Relaxed structures from a DFT study of the reaction O-H* + SiMe2(NMe2)2 → O-SiMe2(NMe2)* + HNMe2 (first ligand exchange) on α-cristobalite SiO2(101) with 4.9 single silanols per nm²

They can include metastable forms and reference structures, such as a clean host or a free molecule. Learned potentials proposed many of the starting structures, and made any amorphous part.

A slab (C6H34N2O64Si33), relaxed in r2SCAN+rVV10 with the first 40 atoms held:
139
Lattice="12.8567 0 0 -2.0524 12.6918 0 0 0 27.5" pbc="T T F"
H 7.08 2.814 6
H 3.353 5.987 6
H -0.375 9.16 6
H 8.755 12.333 6
H 1.73 0.184 6.474
H 10.859 3.357 6.474
H 7.132 6.53 6.474
H 3.405 9.703 6.474
O 5.86 1.102 7.332
O 2.133 4.275 7.332
O 11.262 7.448 7.332
O 7.535 10.621 7.332
Si 6.589 2.542 7.355
Si 2.862 5.715 7.355
Si -0.866 8.888 7.355
Si 8.264 12.061 7.355
Si 2.254 0.295 7.843
O 9.267 0.518 7.773
Si 11.383 3.467 7.843
O 5.539 3.691 7.773
Si 7.656 6.64 7.843
O 1.812 6.864 7.773
Si 3.929 9.813 7.843
O 10.941 10.037 7.773
O 0 2.816 7.898
O 9.129 5.989 7.898
O 5.402 9.162 7.898
O 1.675 12.335 7.898
Si 5.232 0.017 8.345
O 2.383 1.84 8.29
Si 1.505 3.19 8.345
O 11.512 5.013 8.29
Si 10.634 6.363 8.345
O 7.785 8.186 8.29
Si 6.907 9.536 8.345
O 4.058 11.358 8.29
O 7.806 2.577 8.414
O 4.078 5.75 8.414
O 0.351 8.923 8.414
O 9.481 12.096 8.414
Si 10.775 11.238 8.848
Si 9.107 1.721 8.851
O 10.408 2.677 8.863
Si 5.377 4.892 8.857
O 6.681 5.845 8.864
Si 1.65 8.069 8.86
O 2.957 9.016 8.863
O -0.774 12.188 8.866
O 5.279 0.625 9.836
O 1.53 3.816 9.831
O 10.667 7 9.824
O 6.935 10.167 9.826
O 10.516 10.669 10.337
O 8.922 1.159 10.352
O 5.178 4.333 10.363
O 1.451 7.55 10.381
O 0.086 2.121 11.233
O 9.191 5.323 11.21
O 5.48 8.488 11.236
O 1.747 11.637 11.223
Si 4.601 0.353 11.272
Si 0.87 3.54 11.272
Si 9.983 6.736 11.253
Si 6.257 9.913 11.261
O 3.585 1.575 11.571
O -0.156 4.741 11.617
O 8.96 7.937 11.586
O 5.241 11.119 11.59
Si 9.382 1.367 11.891
Si 5.631 4.518 11.909
Si 1.895 7.736 11.931
Si 11.025 10.839 11.86
O -0.363 10.201 12.006
O 10.853 0.756 12.146
O 7.117 3.937 12.148
O 3.376 7.141 12.163
O 9.496 2.931 12.285
O 5.718 6.079 12.323
O -1.702 12.393 12.288
O 5.741 0.36 12.421
Si 12.406 1.099 12.379
O 2.024 3.538 12.405
Si 8.665 4.31 12.368
O 11.136 6.735 12.39
Si 4.928 7.484 12.39
O 1.971 9.276 12.418
O 7.413 9.924 12.392
Si 1.142 10.673 12.39
Si 3.348 2.663 12.746
Si -0.398 5.873 12.749
Si 8.726 9.049 12.741
O 8.321 0.588 12.82
O 4.598 3.691 12.843
O 0.864 6.878 12.842
O 9.996 10.047 12.833
Si 5.041 12.228 12.761
O -0.213 1.797 13.837
O 8.895 5.04 13.814
O 5.157 8.21 13.839
O 1.224 11.517 13.754
H 3.232 0.912 14.104
O 3.042 1.866 14.134
O 8.388 8.294 14.147
H 0.688 1.729 14.181
H 9.8 4.994 14.155
O -0.742 5.155 14.173
H 8.639 7.363 14.207
H 6.067 8.198 14.167
H 4.935 10.52 14.176
O 4.917 11.484 14.196
H -0.422 4.253 14.291
H -1.081 9.64 14.682
H 1.331 11.117 14.717
H -0.258 8.082 14.851
H 10.883 8.243 15.273
C -1.002 8.75 15.306
H -1.199 11.869 15.256
H 3.237 9.646 15.44
H 1.81 8.686 15.837
H 3.239 12.052 15.854
C 2.42 9.531 16.155
N 1.612 10.754 16.188
C -0.999 12.01 16.321
H 1.547 0.287 16.433
H 3.877 0.124 16.595
C 2.433 11.911 16.577
N -0.65 9.101 16.669
H 10.897 12.066 16.836
Si 0.037 10.627 17.015
H 2.859 9.298 17.134
H 0.214 7.229 17.171
H 11.352 7.399 17.549
C -0.549 7.938 17.525
H 2.879 11.773 17.57
H -0.3 8.225 18.546
C 0.283 10.808 18.854
H 0.608 11.824 19.09
H 1.041 10.125 19.244
H -0.646 10.626 19.396

A slab (C6H34N2O64Si33), relaxed in r2SCAN+rVV10 with the first 40 atoms held:
139
Lattice="12.8567 0 0 -2.0524 12.6918 0 0 0 27.5" pbc="T T F"
H 7.08 2.814 6
H 3.353 5.987 6
H -0.375 9.16 6
H 8.755 12.333 6
H 1.73 0.184 6.474
H 10.859 3.357 6.474
H 7.132 6.53 6.474
H 3.405 9.703 6.474
O 5.86 1.102 7.332
O 2.133 4.275 7.332
O 11.262 7.448 7.332
O 7.535 10.621 7.332
Si 6.589 2.542 7.355
Si 2.862 5.715 7.355
Si -0.866 8.888 7.355
Si 8.264 12.061 7.355
Si 2.254 0.295 7.843
O 9.267 0.518 7.773
Si 11.383 3.467 7.843
O 5.539 3.691 7.773
Si 7.656 6.64 7.843
O 1.812 6.864 7.773
Si 3.929 9.813 7.843
O 10.941 10.037 7.773
O 0 2.816 7.898
O 9.129 5.989 7.898
O 5.402 9.162 7.898
O 1.675 12.335 7.898
Si 5.232 0.017 8.345
O 2.383 1.84 8.29
Si 1.505 3.19 8.345
O 11.512 5.013 8.29
Si 10.634 6.363 8.345
O 7.785 8.186 8.29
Si 6.907 9.536 8.345
O 4.058 11.358 8.29
O 7.806 2.577 8.414
O 4.078 5.75 8.414
O 0.351 8.923 8.414
O 9.481 12.096 8.414
Si 10.775 11.238 8.848
Si 9.106 1.72 8.852
O 10.408 2.676 8.863
Si 5.377 4.891 8.857
O 6.681 5.846 8.864
Si 1.65 8.068 8.857
O 2.956 9.017 8.864
O -0.775 12.188 8.866
O 5.284 0.64 9.828
O 1.531 3.818 9.831
O 10.668 6.999 9.825
O 6.924 10.169 9.827
O 10.519 10.666 10.336
O 8.926 1.157 10.355
O 5.177 4.332 10.362
O 1.452 7.527 10.37
O 0.086 2.132 11.237
O 9.192 5.323 11.21
O 5.484 8.49 11.246
O 1.748 11.66 11.202
Si 4.608 0.371 11.265
Si 0.872 3.549 11.274
Si 9.986 6.735 11.256
Si 6.259 9.916 11.269
O 3.59 1.59 11.568
O -0.145 4.756 11.619
O 8.966 7.938 11.592
O 5.24 11.115 11.616
Si 9.386 1.365 11.894
Si 5.636 4.517 11.906
Si 1.904 7.732 11.913
Si 11.035 10.84 11.858
O -0.352 10.204 12
O 7.12 3.93 12.139
O 10.858 0.756 12.15
O 3.379 7.128 12.157
O 9.501 2.931 12.284
O 5.729 6.079 12.315
O -1.693 12.397 12.275
O 5.747 0.374 12.411
Si 12.412 1.102 12.379
O 2.027 3.548 12.406
Si 8.666 4.307 12.366
O 11.136 6.732 12.394
Si 4.93 7.478 12.392
O 1.994 9.281 12.357
O 7.426 9.928 12.39
Si 1.161 10.676 12.356
Si 3.351 2.674 12.746
Si 8.737 9.054 12.744
O 8.326 0.589 12.826
O 4.603 3.699 12.845
Si -0.389 5.885 12.755
O 0.862 6.906 12.844
O 10.011 10.048 12.837
Si 5.038 12.237 12.777
O 1.279 11.483 13.742
O -0.2 1.791 13.839
O 8.888 5.034 13.814
O 5.142 8.192 13.847
H 3.279 0.942 14.141
O 3.033 1.881 14.133
H 0.709 1.737 14.169
H 9.787 4.983 14.167
O -0.711 5.163 14.182
H 8.664 7.382 14.225
H 6.052 8.205 14.175
O 8.401 8.309 14.155
H 4.839 10.56 14.218
O 4.901 11.521 14.224
H -0.4 4.255 14.286
H -0.789 8.737 14.343
H 1.245 10.95 14.638
H -1.223 11.733 14.938
H 1.579 8.299 15.171
H 3.03 9.295 15.28
C -1.048 8.58 15.393
H 10.718 8.551 15.457
H -0.668 7.6 15.686
C 2.105 9.021 15.795
N 1.28 10.214 16.01
C -1.298 11.571 16.016
H 2.929 11.483 16.337
H 10.497 11.519 16.268
Si -0.433 9.981 16.447
H -0.881 12.453 16.506
H 2.38 8.535 16.74
C 2.002 11.188 16.837
H 1.396 12.084 16.982
H 2.253 10.777 17.823
H 0.029 7.658 17.911
N -0.654 9.636 18.116
C -0.187 8.39 18.691
H -1.335 11.543 18.667
C -0.966 10.626 19.124
H 0.727 8.528 19.286
H -0.947 7.955 19.353
H -0.091 10.88 19.74
H 11.111 10.254 19.802

A slab (C6H34N2O64Si33), relaxed in r2SCAN+rVV10 with the first 40 atoms held:
139
Lattice="12.8567 0 0 -2.0524 12.6918 0 0 0 27.5" pbc="T T F"
H 7.08 2.814 6
H 3.353 5.987 6
H -0.375 9.16 6
H 8.755 12.333 6
H 1.73 0.184 6.474
H 10.859 3.357 6.474
H 7.132 6.53 6.474
H 3.405 9.703 6.474
O 5.86 1.102 7.332
O 2.133 4.275 7.332
O 11.262 7.448 7.332
O 7.535 10.621 7.332
Si 6.589 2.542 7.355
Si 2.862 5.715 7.355
Si -0.866 8.888 7.355
Si 8.264 12.061 7.355
Si 2.254 0.295 7.843
O 9.267 0.518 7.773
Si 11.383 3.467 7.843
O 5.539 3.691 7.773
Si 7.656 6.64 7.843
O 1.812 6.864 7.773
Si 3.929 9.813 7.843
O 10.941 10.037 7.773
O 0 2.816 7.898
O 9.129 5.989 7.898
O 5.402 9.162 7.898
O 1.675 12.335 7.898
Si 5.232 0.017 8.345
O 2.383 1.84 8.29
Si 1.505 3.19 8.345
O 11.512 5.013 8.29
Si 10.634 6.363 8.345
O 7.785 8.186 8.29
Si 6.907 9.536 8.345
O 4.058 11.358 8.29
O 7.806 2.577 8.414
O 4.078 5.75 8.414
O 0.351 8.923 8.414
O 9.481 12.096 8.414
Si 10.775 11.238 8.85
Si 9.108 1.721 8.852
O 10.408 2.679 8.863
Si 5.375 4.89 8.86
O 6.681 5.844 8.865
Si 1.649 8.066 8.854
O 2.956 9.015 8.865
O -0.774 12.188 8.866
O 5.246 0.654 9.834
O 1.529 3.857 9.805
O 10.672 6.998 9.826
O 6.95 10.153 9.83
O 10.525 10.674 10.342
O 8.942 1.154 10.355
O 5.177 4.331 10.368
O 1.442 7.506 10.358
O 0.148 2.112 11.196
Si 0.886 3.557 11.244
O 9.204 5.318 11.212
O 5.516 8.462 11.25
O 1.793 11.621 11.186
Si 4.616 0.354 11.295
Si 9.998 6.729 11.259
Si 6.289 9.888 11.271
O -0.172 4.726 11.603
O 8.982 7.932 11.603
O 5.267 11.09 11.594
O 3.589 1.534 11.706
Si 9.421 1.36 11.889
Si 5.645 4.498 11.913
Si 1.911 7.687 11.897
Si 11.057 10.839 11.86
O -0.332 10.192 11.985
O 10.903 0.776 12.142
O 7.134 3.914 12.13
O 3.392 7.086 12.113
O 9.516 2.924 12.287
O 2.067 3.605 12.334
O 5.742 6.057 12.338
O 2.007 9.233 12.347
Si 1.19 10.636 12.33
O -1.668 12.392 12.291
O 5.797 0.345 12.404
Si 12.462 1.113 12.36
Si 8.676 4.298 12.363
O 11.149 6.723 12.397
Si 4.933 7.452 12.383
O 7.447 9.91 12.401
Si -0.387 5.853 12.745
O 8.377 0.56 12.822
Si 3.33 2.7 12.802
O 0.878 6.856 12.835
Si 8.767 9.048 12.758
O 10.039 10.046 12.845
Si 5.088 12.209 12.757
O 4.634 3.67 12.868
O 1.352 11.461 13.689
O -0.129 1.845 13.797
O 8.895 5.02 13.816
O 5.097 8.178 13.841
H 0.809 1.9 14.056
O 2.817 2.137 14.223
H 9.8 4.977 14.155
O -0.716 5.125 14.168
H 8.687 7.372 14.23
H 5.999 8.211 14.186
O 8.46 8.308 14.178
H 4.806 10.526 14.176
O 4.994 11.472 14.199
H -0.426 4.208 14.253
H 1.172 11.117 14.618
H 3.185 1.45 14.847
H 0.063 9.004 15.032
H -1.101 10.299 15.322
H 3.02 12.198 15.376
H -1.42 12.637 15.454
H 5.501 1.195 15.558
H 2.342 9.199 15.785
C -0.284 9.736 15.771
C 5.025 0.347 16.06
N 0.828 10.623 16.134
N 3.634 0.687 16.37
C -1.252 12.646 16.533
H 4.029 2.737 16.62
H -0.671 9.179 16.634
C 1.976 9.837 16.597
H 0.588 0.966 16.883
H 2.794 10.487 16.906
H 5.618 0.123 16.958
H 10.868 11.983 16.993
Si 0.478 12.135 16.958
C 3.584 1.911 17.18
H 2.551 2.184 17.404
H 1.709 9.192 17.443
H 4.13 1.804 18.127
C 0.694 11.91 18.801
H 1.732 11.699 19.069
H 0.085 11.077 19.159
H 2.44 0.109 19.353

A slab (C6H34N2O64Si33), relaxed in r2SCAN+rVV10 with the first 40 atoms held:
139
Lattice="12.8567 0 0 -2.0524 12.6918 0 0 0 27.5" pbc="T T F"
H 7.08 2.814 6
H 3.353 5.987 6
H -0.375 9.16 6
H 8.755 12.333 6
H 1.73 0.184 6.474
H 10.859 3.357 6.474
H 7.132 6.53 6.474
H 3.405 9.703 6.474
O 5.86 1.102 7.332
O 2.133 4.275 7.332
O 11.262 7.448 7.332
O 7.535 10.621 7.332
Si 6.589 2.542 7.355
Si 2.862 5.715 7.355
Si -0.866 8.888 7.355
Si 8.264 12.061 7.355
Si 2.254 0.294 7.843
O 9.266 0.518 7.774
Si 11.383 3.467 7.843
O 5.539 3.691 7.774
Si 7.656 6.64 7.843
O 1.812 6.864 7.774
Si 3.929 9.813 7.843
O 10.942 10.037 7.774
O 0 2.816 7.898
O 9.129 5.989 7.898
O 5.402 9.162 7.898
O 1.675 12.335 7.898
Si 5.232 0.017 8.345
O 2.383 1.84 8.29
Si 1.505 3.19 8.345
O 11.512 5.013 8.29
Si 10.634 6.363 8.345
O 7.785 8.186 8.29
Si 6.907 9.536 8.345
O 4.058 11.358 8.29
O 7.806 2.577 8.414
O 4.078 5.75 8.414
O 0.351 8.923 8.414
O 9.48 12.096 8.414
Si 9.106 1.721 8.853
O 10.409 2.676 8.863
Si 5.377 4.891 8.854
O 6.679 5.847 8.864
Si 1.649 8.066 8.855
O 2.954 9.017 8.865
Si 10.778 11.239 8.851
O -0.774 12.191 8.865
O 5.264 0.64 9.828
O 1.548 3.837 9.82
O 10.664 7.007 9.822
O 6.902 10.164 9.834
O 5.185 4.308 10.349
O 8.928 1.159 10.357
O 1.435 7.51 10.358
O 10.563 10.676 10.351
O 0.105 2.14 11.199
O 9.172 5.356 11.212
Si 4.604 0.39 11.273
Si 0.872 3.567 11.252
Si 9.983 6.758 11.256
O 5.457 8.537 11.307
Si 6.251 9.95 11.296
O 1.78 11.659 11.277
O 3.572 1.601 11.571
O -0.166 4.757 11.584
O 8.982 7.976 11.595
O 5.261 11.175 11.646
Si 9.406 1.387 11.888
Si 5.65 4.523 11.887
Si 1.907 7.692 11.897
Si 11.058 10.869 11.879
O 10.878 0.777 12.138
O 7.127 3.923 12.139
O 3.377 7.071 12.11
O -0.335 10.235 12.088
O 9.525 2.957 12.256
O 5.754 6.089 12.253
O 2.003 9.242 12.339
O -1.67 12.431 12.281
O 5.759 0.445 12.4
Si 12.429 1.132 12.358
O 2.017 3.574 12.396
Si 8.669 4.321 12.362
O 11.138 6.74 12.389
Si 4.914 7.462 12.399
O 7.434 9.95 12.401
Si 1.2 10.649 12.412
Si 3.347 2.71 12.729
Si -0.4 5.87 12.738
O 8.363 0.621 12.848
O 4.604 3.721 12.831
O 0.867 6.87 12.834
Si 8.75 9.085 12.754
O 10.015 10.094 12.847
Si 5.046 12.31 12.793
O -0.186 1.86 13.804
O 8.894 5.032 13.816
O 1.407 11.395 13.827
O 5.041 8.069 13.896
H 0.738 1.881 14.095
O 3.017 1.934 14.129
O -0.735 5.115 14.145
H 3.345 1.025 14.175
H -0.46 4.192 14.215
H 9.798 4.99 14.157
H 8.665 7.407 14.23
H 5.914 8.334 14.206
O 8.463 8.349 14.176
O 4.88 11.665 14.267
H -0.517 8.621 14.37
H 4.034 11.238 14.437
H 0.908 11.113 14.69
H 1.955 8.536 14.893
H -1.752 11.006 15.123
H -0.957 12.58 15.16
C -0.883 8.405 15.377
H 10.905 8.628 15.384
H -0.763 7.334 15.552
C -1.145 11.671 15.737
C 2.501 8.558 15.836
H 3.263 9.349 15.765
H 3.038 7.608 15.932
N 0.129 11.031 16.083
H 3.19 0.169 16.378
H -1.723 11.952 16.627
Si 0.016 9.359 16.693
C 0.948 11.923 16.909
N 1.599 8.767 16.952
H 1.908 11.451 17.125
H 0.459 12.176 17.859
H 10.893 9.656 18.121
C 2.281 8.744 18.228
C -0.93 9.35 18.3
H 3.053 9.526 18.297
H 2.783 7.781 18.38
H -0.957 8.348 18.735
H 1.58 8.89 19.049
H -0.512 10.027 19.048

A slab (H16O64Si32), relaxed in r2SCAN+rVV10 with the first 40 atoms held:
112
Lattice="12.8567 0 0 -2.0524 12.6918 0 0 0 27.5" pbc="T T F"
H 7.08 2.814 6
H 3.353 5.987 6
H -0.375 9.16 6
H 8.755 12.333 6
H 1.73 0.184 6.474
H 10.859 3.357 6.474
H 7.132 6.53 6.474
H 3.405 9.703 6.474
O 5.86 1.102 7.332
O 2.133 4.275 7.332
O 11.262 7.448 7.332
O 7.535 10.621 7.332
Si 6.589 2.542 7.355
Si 2.862 5.715 7.355
Si -0.866 8.888 7.355
Si 8.264 12.061 7.355
Si 2.254 0.294 7.843
O 9.266 0.518 7.774
Si 11.383 3.467 7.843
O 5.539 3.691 7.774
Si 7.656 6.64 7.843
O 1.812 6.864 7.774
Si 3.929 9.813 7.843
O 10.942 10.037 7.774
O 0 2.816 7.898
O 9.129 5.989 7.898
O 5.402 9.162 7.898
O 1.675 12.335 7.898
Si 5.232 0.017 8.345
O 2.383 1.84 8.29
Si 1.505 3.19 8.345
O 11.512 5.013 8.29
Si 10.634 6.363 8.345
O 7.785 8.186 8.29
Si 6.907 9.536 8.345
O 4.058 11.358 8.29
O 7.806 2.577 8.414
O 4.078 5.75 8.414
O 0.351 8.923 8.414
O 9.48 12.096 8.414
Si 10.781 11.239 8.849
Si 9.107 1.72 8.851
O 10.408 2.675 8.864
Si 5.376 4.892 8.856
O 6.68 5.846 8.864
Si 1.647 8.065 8.851
O 2.953 9.016 8.865
O -0.774 12.194 8.863
O 5.269 0.642 9.833
O 1.537 3.837 9.82
O 10.636 7.004 9.826
O 6.936 10.156 9.834
O 8.927 1.139 10.349
O 1.416 7.504 10.347
O 10.592 10.664 10.344
O 5.177 4.329 10.358
O 0.083 2.17 11.223
O 1.776 11.642 11.232
Si 4.605 0.37 11.273
Si 0.872 3.584 11.263
O 9.203 5.36 11.279
Si 9.991 6.775 11.285
O 5.478 8.505 11.279
Si 6.287 9.907 11.285
O 3.586 1.571 11.62
O -0.142 4.786 11.611
O 8.985 7.987 11.64
O 5.266 11.123 11.61
Si 9.424 1.367 11.873
Si 5.663 4.509 11.895
Si 1.934 7.668 11.87
Si 11.089 10.881 11.869
O 3.403 7.026 12.018
O 10.89 0.744 12.122
O 7.137 3.892 12.099
O -0.303 10.239 12.094
O 9.53 2.93 12.241
O -1.622 12.449 12.231
O 5.768 6.066 12.316
O 2.08 9.228 12.291
O 5.758 0.361 12.413
Si 12.438 1.124 12.36
O 2.037 3.578 12.385
Si 8.673 4.294 12.385
O 11.177 6.786 12.383
Si 4.924 7.438 12.374
O 7.435 9.927 12.419
Si 1.238 10.605 12.363
Si 5.073 12.256 12.744
O 8.372 0.585 12.833
Si 3.35 2.709 12.751
O 4.626 3.696 12.837
Si -0.379 5.91 12.757
O 0.905 6.892 12.845
Si 8.791 9.114 12.797
O 10.035 10.143 12.836
O -0.201 1.799 13.827
O 1.424 11.306 13.827
O 8.812 4.92 13.873
O 5.112 8.043 13.869
H 4.933 8.977 14.018
H 0.701 1.761 14.173
O 2.993 1.991 14.17
H 9.704 5.086 14.204
O -0.732 5.197 14.175
O 4.856 11.495 14.179
H 3.338 1.103 14.31
H -0.381 4.315 14.334
O 8.687 8.472 14.274
H 2.28 11.181 14.25
H 8.03 7.787 14.422
H 5.463 11.71 14.89

A slab (C4H27NO64Si33), relaxed in r2SCAN+rVV10 with the first 40 atoms held:
129
Lattice="12.8567 0 0 -2.0524 12.6918 0 0 0 27.5" pbc="T T F"
H 7.08 2.814 6
H 3.353 5.987 6
H -0.375 9.16 6
H 8.755 12.333 6
H 1.73 0.184 6.474
H 10.859 3.357 6.474
H 7.132 6.53 6.474
H 3.405 9.703 6.474
O 5.86 1.102 7.332
O 2.133 4.275 7.332
O 11.262 7.448 7.332
O 7.535 10.621 7.332
Si 6.589 2.542 7.355
Si 2.862 5.715 7.355
Si -0.866 8.888 7.355
Si 8.264 12.061 7.355
Si 2.254 0.295 7.843
O 9.267 0.518 7.773
Si 11.383 3.467 7.843
O 5.539 3.691 7.773
Si 7.656 6.64 7.843
O 1.812 6.864 7.773
Si 3.929 9.813 7.843
O 10.941 10.037 7.773
O 0 2.816 7.898
O 9.129 5.989 7.898
O 5.402 9.162 7.898
O 1.675 12.335 7.898
Si 5.232 0.017 8.345
O 2.383 1.84 8.29
Si 1.505 3.19 8.345
O 11.512 5.013 8.29
Si 10.634 6.363 8.345
O 7.785 8.186 8.29
Si 6.907 9.536 8.345
O 4.058 11.358 8.29
O 7.806 2.577 8.414
O 4.078 5.75 8.414
O 0.351 8.923 8.414
O 9.481 12.096 8.414
Si 9.107 1.721 8.848
Si 10.776 11.238 8.85
O 10.408 2.678 8.863
Si 5.377 4.888 8.854
O 6.678 5.846 8.865
Si 1.651 8.069 8.862
O 2.957 9.018 8.862
O -0.774 12.189 8.865
O 5.284 0.652 9.822
O 1.532 3.826 9.827
O 10.659 7.004 9.824
O 6.907 10.161 9.833
O 8.928 1.15 10.347
O 5.182 4.286 10.342
O 10.53 10.673 10.342
O 1.466 7.552 10.386
Si 4.593 0.378 11.248
O 0.065 2.164 11.236
O 9.161 5.364 11.222
O 1.77 11.647 11.19
Si 0.865 3.573 11.268
Si 9.974 6.764 11.258
O 5.478 8.524 11.317
Si 6.259 9.943 11.292
O 3.553 1.581 11.544
O -0.139 4.79 11.608
O 8.971 7.981 11.595
O 5.258 11.165 11.624
Si 9.398 1.387 11.877
Si 5.639 4.491 11.883
Si 1.912 7.749 11.936
Si 11.048 10.866 11.862
O -0.336 10.24 12.01
O 7.123 3.908 12.142
O 10.858 0.762 12.152
O 9.527 2.957 12.236
O 5.728 6.058 12.238
O 3.38 7.132 12.189
O -1.68 12.429 12.257
O 5.729 0.413 12.399
Si 12.41 1.121 12.374
O 2.022 3.558 12.401
Si 8.665 4.315 12.361
O 11.127 6.754 12.393
Si 4.941 7.456 12.419
O 2.007 9.299 12.393
O 7.442 9.978 12.395
Si 1.175 10.69 12.368
Si 3.339 2.669 12.724
Si -0.396 5.911 12.75
Si 8.747 9.097 12.749
O 8.325 0.643 12.826
O 4.604 3.675 12.829
O 10.027 10.081 12.846
Si 5.034 12.295 12.76
O 0.854 6.93 12.853
O 1.245 11.531 13.745
O -0.207 1.804 13.839
O 8.892 5 13.827
O 5.18 8.037 13.915
H 3.151 0.894 14.044
O 3.039 1.859 14.11
H 0.703 1.766 14.163
H 9.803 4.973 14.151
O -0.74 5.177 14.166
H 6.096 8.211 14.17
O 8.399 8.363 14.162
O 4.868 11.583 14.191
H -0.394 4.287 14.291
H 8.711 7.458 14.277
H 1.917 11.338 14.503
H 3.534 9.257 15.058
H 5.34 1.41 15.354
H 1.835 9.197 15.55
H 7.068 1.522 15.684
Si 4.327 11.875 15.711
C 2.82 9.6 15.806
N 2.762 11.07 15.823
C 6.148 1.004 15.968
H 5.721 10.068 16.635
H 0.843 11.119 16.669
H 3.111 9.194 16.783
H 6.512 11.633 16.81
H 1.744 12.632 16.808
C 5.55 11.119 16.879
C 1.832 11.547 16.851
H 5.94 1.254 17.01
H 5.214 11.176 17.917
H 2.145 11.257 17.862

A slab (C4H27NO64Si33), relaxed in r2SCAN+rVV10 with the first 40 atoms held:
129
Lattice="12.8567 0 0 -2.0524 12.6918 0 0 0 27.5" pbc="T T F"
H 7.08 2.814 6
H 3.353 5.987 6
H -0.375 9.16 6
H 8.755 12.333 6
H 1.73 0.184 6.474
H 10.859 3.357 6.474
H 7.132 6.53 6.474
H 3.405 9.703 6.474
O 5.86 1.102 7.332
O 2.133 4.275 7.332
O 11.262 7.448 7.332
O 7.535 10.621 7.332
Si 6.589 2.542 7.355
Si 2.862 5.715 7.355
Si -0.866 8.888 7.355
Si 8.264 12.061 7.355
Si 2.254 0.295 7.843
O 9.267 0.518 7.773
Si 11.383 3.467 7.843
O 5.539 3.691 7.773
Si 7.656 6.64 7.843
O 1.812 6.864 7.773
Si 3.929 9.813 7.843
O 10.941 10.037 7.773
O 0 2.816 7.898
O 9.129 5.989 7.898
O 5.402 9.162 7.898
O 1.675 12.335 7.898
Si 5.232 0.017 8.345
O 2.383 1.84 8.29
Si 1.505 3.19 8.345
O 11.512 5.013 8.29
Si 10.634 6.363 8.345
O 7.785 8.186 8.29
Si 6.907 9.536 8.345
O 4.058 11.358 8.29
O 7.806 2.577 8.414
O 4.078 5.75 8.414
O 0.351 8.923 8.414
O 9.481 12.096 8.414
Si 10.775 11.238 8.848
Si 9.107 1.72 8.853
O 10.408 2.677 8.863
Si 5.378 4.893 8.853
O 6.681 5.847 8.864
Si 1.65 8.066 8.857
O 2.954 9.02 8.863
O -0.774 12.187 8.866
O 5.257 0.622 9.842
O 1.535 3.827 9.825
O 10.665 7.005 9.822
O 6.93 10.175 9.824
O 10.519 10.664 10.335
O 8.931 1.155 10.355
O 5.187 4.33 10.357
O 1.461 7.512 10.364
O 0.104 2.128 11.224
O 9.197 5.332 11.213
O 5.46 8.517 11.232
Si 4.604 0.384 11.297
Si 0.864 3.559 11.261
Si 9.985 6.746 11.255
Si 6.255 9.931 11.263
O 1.737 11.678 11.292
O 3.604 1.616 11.612
O -0.17 4.752 11.597
O 8.962 7.947 11.591
O 5.248 11.142 11.602
Si 9.399 1.368 11.892
Si 5.658 4.542 11.893
Si 1.913 7.712 11.909
Si 11.032 10.837 11.857
O -0.361 10.186 12.003
O 10.872 0.761 12.148
O 7.131 3.935 12.138
O 3.391 7.115 12.159
O 9.513 2.935 12.273
O 5.766 6.107 12.277
O 2.006 9.266 12.333
O -1.682 12.395 12.268
O 5.756 0.393 12.433
Si 12.428 1.102 12.371
O 2.019 3.584 12.396
Si 8.678 4.31 12.367
O 11.139 6.749 12.39
Si 4.94 7.49 12.38
O 7.415 9.929 12.391
Si 1.145 10.635 12.388
Si 3.354 2.74 12.749
Si -0.398 5.881 12.738
Si 8.729 9.06 12.745
O 8.34 0.596 12.83
O 4.609 3.756 12.841
O 0.871 6.879 12.83
O 10.002 10.056 12.836
Si 5.05 12.247 12.778
O -0.176 1.802 13.825
O 8.904 5.026 13.818
O 5.17 8.194 13.836
O 1.225 11.359 13.824
H 0.745 1.8 14.124
O 3.012 2.018 14.171
H 9.801 4.963 14.173
O -0.738 5.154 14.158
H 6.078 8.173 14.17
O 8.397 8.321 14.159
H 4.933 10.553 14.217
O 4.895 11.516 14.214
H 3.466 1.185 14.343
H -0.397 4.262 14.288
H 8.699 7.411 14.258
H 2.287 7.744 15.005
H -1.677 10.956 15.018
H 3.019 9.323 15.282
H -0.114 7.452 15.374
Si 0.791 10.943 15.387
H -1.072 12.537 15.498
C 2.252 8.635 15.641
N 0.94 9.256 15.593
C -0.967 11.464 15.674
H -1.099 8.833 15.874
C -0.125 8.357 15.99
H 3.018 11.733 16.136
H 3.856 0.297 16.364
C 1.983 11.912 16.436
H 2.521 8.327 16.662
H -1.272 11.274 16.706
H -0.022 8.039 17.038
H 1.879 11.643 17.49
